Relaxed structures: monolayer GaS on Pt3Sn(111)

The learned potential PET-MAD placed the sheet on the contact. DFT then relaxed the sheet and the contact's outer planes.

The sheet on a slab of the contact (Ga14Pt36S14Sn12), relaxed in r2SCAN+rVV10:
76
Lattice="-1.788 9.2905 0 -7.1519 -6.1937 0 0 0 29.1075" pbc="T T F"
Sn -2.682 -0.516 6.96
Sn -6.258 3.613 6.96
Sn -0.894 4.645 6.96
Pt -6.258 -3.613 7.302
Pt -3.576 -3.097 7.302
Pt -5.364 -1.032 7.302
Pt 0 0 7.302
Pt -7.152 1.032 7.302
Pt -4.47 1.548 7.302
Pt -1.788 2.065 7.302
Pt -3.576 4.129 7.302
Pt -2.682 6.71 7.302
Sn -5.662 0.516 9.583
Sn -0.298 1.548 9.583
Sn -3.874 5.678 9.583
Pt -4.768 -4.129 9.681
Pt -6.556 -2.065 9.681
Pt -3.874 -1.548 9.681
Pt -1.192 -1.032 9.681
Pt -2.98 1.032 9.681
Pt -7.45 2.581 9.681
Pt -4.768 3.097 9.681
Pt -2.086 3.613 9.681
Pt -1.192 6.194 9.681
Pt -5.96 -5.161 12.028
Pt -2.384 -2.065 12.028
Pt -6.854 -0.516 12.028
Pt -4.172 0 12.028
Pt -1.49 0.516 12.028
Pt -5.96 2.065 12.028
Pt -0.596 3.097 12.028
Pt -5.066 4.645 12.028
Pt -2.384 5.161 12.028
Sn -5.066 -2.581 12.193
Sn -3.278 2.581 12.193
Sn -1.49 7.742 12.193
Pt -6.273 -3.623 14.465
Pt -3.59 -3.107 14.475
Pt -5.377 -1.044 14.505
Pt -0.01 -0.009 14.471
Pt -7.167 1.019 14.513
Pt -4.485 1.538 14.498
Pt -1.8 2.05 14.472
Pt -3.591 4.115 14.473
Pt -2.693 6.699 14.467
Sn -2.692 -0.532 14.577
Sn -6.27 3.606 14.576
Sn -0.914 4.633 14.583
S -7.428 -4.662 17.678
S -5.638 -1.543 17.733
S -7.409 1.521 17.735
S -3.868 1.524 17.738
S -2.075 -1.557 17.76
S -5.64 4.616 17.759
S -2.049 4.635 17.763
Ga -5.659 -3.619 18.787
Ga -7.409 -0.523 18.844
Ga -3.867 -0.523 18.844
Ga -5.639 2.548 18.844
Ga -2.06 2.543 18.791
Ga -3.851 5.662 18.813
Ga -2.046 8.77 18.788
Ga -5.649 -3.625 21.234
Ga -2.061 2.554 21.236
Ga -3.851 5.661 21.25
Ga -2.055 8.765 21.234
Ga -7.423 -0.529 21.274
Ga -3.857 -0.531 21.274
Ga -5.638 2.56 21.274
S -7.427 -4.662 22.321
S -5.641 -1.574 22.341
S -2.052 -1.563 22.317
S -7.434 1.538 22.341
S -3.843 1.536 22.34
S -5.647 4.639 22.317
S -2.068 4.619 22.317

The sheet on a slab of the contact (Ga14Pt45S14Sn15), relaxed in r2SCAN+rVV10:
88
Lattice="-1.788 9.2905 0 -7.1519 -6.1937 0 0 0 31.5293" pbc="T T F"
Sn -5.066 -2.581 6.902
Sn -3.278 2.581 6.902
Sn -1.49 7.742 6.902
Pt -5.96 -5.161 7.294
Pt -2.384 -2.065 7.294
Pt -6.854 -0.516 7.294
Pt -4.172 0 7.294
Pt -1.49 0.516 7.294
Pt -5.96 2.065 7.294
Pt -0.596 3.097 7.294
Pt -5.066 4.645 7.294
Pt -2.384 5.161 7.294
Sn -2.682 -0.516 9.586
Sn -6.258 3.613 9.586
Sn -0.894 4.645 9.586
Pt -6.258 -3.613 9.667
Pt -3.576 -3.097 9.667
Pt -5.364 -1.032 9.667
Pt 0 0 9.667
Pt -7.152 1.032 9.667
Pt -4.47 1.548 9.667
Pt -1.788 2.065 9.667
Pt -3.576 4.129 9.667
Pt -2.682 6.71 9.667
Pt -4.768 -4.129 12.042
Pt -6.556 -2.065 12.042
Pt -3.874 -1.548 12.042
Pt -1.192 -1.032 12.042
Sn -5.662 0.516 12.044
Pt -2.98 1.032 12.042
Sn -0.298 1.548 12.044
Pt -7.45 2.581 12.042
Pt -4.768 3.097 12.042
Pt -2.086 3.613 12.042
Sn -3.874 5.678 12.044
Pt -1.192 6.194 12.042
Pt -5.96 -5.161 14.417
Pt -2.384 -2.065 14.417
Pt -6.854 -0.516 14.417
Pt -4.172 0 14.417
Pt -1.49 0.516 14.417
Pt -5.96 2.065 14.417
Pt -0.596 3.097 14.417
Pt -5.066 4.645 14.417
Pt -2.384 5.161 14.417
Sn -5.066 -2.581 14.529
Sn -3.278 2.581 14.529
Sn -1.49 7.742 14.529
Pt -6.259 -3.61 16.818
Pt -3.578 -3.093 16.815
Pt -5.363 -1.033 16.832
Pt -7.154 1.031 16.833
Pt -4.471 1.551 16.833
Pt -1.79 2.062 16.816
Pt -8.937 3.096 16.817
Pt -3.579 4.125 16.815
Pt -2.677 6.709 16.815
Sn -2.676 -0.52 17.074
Sn -6.257 3.621 17.078
Sn -0.901 4.642 17.084
S -7.402 -4.662 20.234
S -2.05 -1.556 20.301
S -5.613 -1.548 20.289
S -7.387 1.523 20.287
S -3.84 1.524 20.29
S -5.617 4.615 20.301
S -2.023 4.634 20.303
Ga -5.632 -3.622 21.341
Ga -2.034 2.545 21.342
Ga -2.024 8.77 21.339
Ga -7.386 -0.524 21.39
Ga -3.839 -0.525 21.391
Ga -5.614 2.549 21.389
Ga -3.826 5.662 21.355
Ga -5.622 -3.628 23.786
Ga -7.4 -0.53 23.821
Ga -3.829 -0.532 23.822
Ga -5.613 2.562 23.82
Ga -2.034 2.556 23.787
Ga -3.826 5.661 23.796
Ga -2.032 8.764 23.785
S -7.402 -4.662 24.872
S -5.615 -1.573 24.887
S -2.027 -1.565 24.868
S -7.408 1.538 24.887
S -3.819 1.536 24.886
S -5.619 4.638 24.868
S -2.043 4.62 24.868
